Relaxed crystal structures

PbHf24Ge7O64 (P-42m), relaxed in r2SCAN:
{"group": "P-42m", "cell": {"a": 10.006, "c": 10.458}, "sites": [["Pb", "1a", 0, 0, 0], ["Hf", "1b", 0.5, 0.5, 0.5], ["Hf", "1c", 0, 0, 0.5], ["Hf", "2f", 0.5, 0, 0.5], ["Hf", "4n", 0.2539, 0.2539, 0.0027], ["Hf", "8o", 0.0027, 0.2507, 0.2499], ["Hf", "8o", 0.2506, 0.4978, 0.7472], ["Ge", "1d", 0.5, 0.5, 0], ["Ge", "2e", 0.5, 0, 0], ["Ge", "4n", 0.2491, 0.2491, 0.5007], ["O", "4n", 0.0989, 0.0989, 0.3431], ["O", "4n", 0.1226, 0.1226, 0.1015], ["O", "4n", 0.1431, 0.1431, 0.5913], ["O", "4n", 0.1446, 0.1446, 0.8447], ["O", "4n", 0.347, 0.347, 0.8392], ["O", "4n", 0.3568, 0.3568, 0.5884], ["O", "4n", 0.3939, 0.3939, 0.0893], ["O", "4n", 0.4023, 0.4023, 0.3411], ["O", "8o", 0.0974, 0.4016, 0.66], ["O", "8o", 0.1065, 0.39, 0.9126], ["O", "8o", 0.1427, 0.3572, 0.4124], ["O", "8o", 0.1528, 0.3551, 0.1622]]}

Hf24ZrGe7O64 (P-42m), relaxed in r2SCAN:
{"group": "P-42m", "cell": {"a": 9.995, "c": 10.438}, "sites": [["Hf", "1a", 0, 0, 0], ["Hf", "1d", 0.5, 0.5, 0], ["Hf", "2e", 0.5, 0, 0], ["Hf", "4n", 0.2475, 0.2475, 0.496], ["Hf", "8o", 0.0026, 0.2493, 0.7526], ["Hf", "8o", 0.2498, 0.4971, 0.2511], ["Zr", "1b", 0.5, 0.5, 0.5], ["Ge", "1c", 0, 0, 0.5], ["Ge", "2f", 0.5, 0, 0.5], ["Ge", "4n", 0.251, 0.251, 0.999], ["O", "4n", 0.0977, 0.0977, 0.1588], ["O", "4n", 0.1061, 0.1061, 0.4103], ["O", "4n", 0.1431, 0.1431, 0.9112], ["O", "4n", 0.1543, 0.1543, 0.6607], ["O", "4n", 0.3568, 0.3568, 0.9074], ["O", "4n", 0.3593, 0.3593, 0.6518], ["O", "4n", 0.3798, 0.3798, 0.4008], ["O", "4n", 0.4009, 0.4009, 0.1566], ["O", "8o", 0.0989, 0.4029, 0.8396], ["O", "8o", 0.1106, 0.3938, 0.5874], ["O", "8o", 0.1426, 0.3571, 0.0875], ["O", "8o", 0.1447, 0.3474, 0.3381]]}

Hf24Ge7O60(CO4) (P-42m), relaxed in r2SCAN:
{"group": "P-42m", "cell": {"a": 9.934, "c": 10.428}, "sites": [["Hf", "1a", 0, 0, 0], ["Hf", "1d", 0.5, 0.5, 0], ["Hf", "2e", 0.5, 0, 0], ["Hf", "4n", 0.2466, 0.2466, 0.4968], ["Hf", "8o", 0.0027, 0.2491, 0.2495], ["Hf", "8o", 0.2491, 0.4977, 0.7474], ["Ge", "1b", 0.5, 0.5, 0.5], ["Ge", "2f", 0.5, 0, 0.5], ["Ge", "4n", 0.2509, 0.2509, 0.9991], ["C", "1c", 0, 0, 0.5], ["O", "4n", 0.0864, 0.0864, 0.5749], ["O", "4n", 0.0976, 0.0976, 0.8375], ["O", "4n", 0.1423, 0.1423, 0.0862], ["O", "4n", 0.1595, 0.1595, 0.3341], ["O", "4n", 0.3503, 0.3503, 0.3407], ["O", "4n", 0.3579, 0.3579, 0.0885], ["O", "4n", 0.3911, 0.3911, 0.5878], ["O", "4n", 0.4011, 0.4011, 0.8388], ["O", "8o", 0.0993, 0.402, 0.1595], ["O", "8o", 0.1085, 0.3953, 0.4101], ["O", "8o", 0.1424, 0.3572, 0.9098], ["O", "8o", 0.1495, 0.3417, 0.6571]]}

Hf24SnGe7O64 (P-42m), relaxed in r2SCAN:
{"group": "P-42m", "cell": {"a": 9.992, "c": 10.447}, "sites": [["Hf", "1a", 0, 0, 0], ["Hf", "1d", 0.5, 0.5, 0], ["Hf", "2e", 0.5, 0, 0], ["Hf", "4n", 0.2476, 0.2476, 0.4975], ["Hf", "8o", 0.0018, 0.2495, 0.752], ["Hf", "8o", 0.2497, 0.4979, 0.2505], ["Sn", "1b", 0.5, 0.5, 0.5], ["Ge", "1c", 0, 0, 0.5], ["Ge", "2f", 0.5, 0, 0.5], ["Ge", "4n", 0.2507, 0.2507, 0.9993], ["O", "4n", 0.0978, 0.0978, 0.1591], ["O", "4n", 0.1064, 0.1064, 0.4106], ["O", "4n", 0.143, 0.143, 0.9113], ["O", "4n", 0.1533, 0.1533, 0.6606], ["O", "4n", 0.3554, 0.3554, 0.6548], ["O", "4n", 0.357, 0.357, 0.9089], ["O", "4n", 0.382, 0.382, 0.4027], ["O", "4n", 0.4011, 0.4011, 0.1575], ["O", "8o", 0.0986, 0.4025, 0.8398], ["O", "8o", 0.1095, 0.3934, 0.5877], ["O", "8o", 0.1426, 0.3572, 0.0878], ["O", "8o", 0.1468, 0.3473, 0.3383]]}

Hf24Ge7SiO64 (P-42m), relaxed in r2SCAN:
{"group": "P-42m", "cell": {"a": 9.956, "c": 10.437}, "sites": [["Hf", "1a", 0, 0, 0], ["Hf", "1d", 0.5, 0.5, 0], ["Hf", "2e", 0.5, 0, 0], ["Hf", "4n", 0.2486, 0.2486, 0.4994], ["Hf", "8o", 0.0008, 0.2499, 0.2498], ["Hf", "8o", 0.2499, 0.4994, 0.749], ["Ge", "1b", 0.5, 0.5, 0.5], ["Ge", "2f", 0.5, 0, 0.5], ["Ge", "4n", 0.2503, 0.2503, 0.9997], ["Si", "1c", 0, 0, 0.5], ["O", "4n", 0.098, 0.098, 0.8389], ["O", "4n", 0.1008, 0.1008, 0.5834], ["O", "4n", 0.1424, 0.1424, 0.0876], ["O", "4n", 0.1547, 0.1547, 0.3377], ["O", "4n", 0.3489, 0.3489, 0.3406], ["O", "4n", 0.3575, 0.3575, 0.0887], ["O", "4n", 0.3921, 0.3921, 0.5885], ["O", "4n", 0.4015, 0.4015, 0.8397], ["O", "8o", 0.0987, 0.4018, 0.1598], ["O", "8o", 0.1076, 0.3933, 0.411], ["O", "8o", 0.1425, 0.3573, 0.9108], ["O", "8o", 0.151, 0.3464, 0.6591]]}
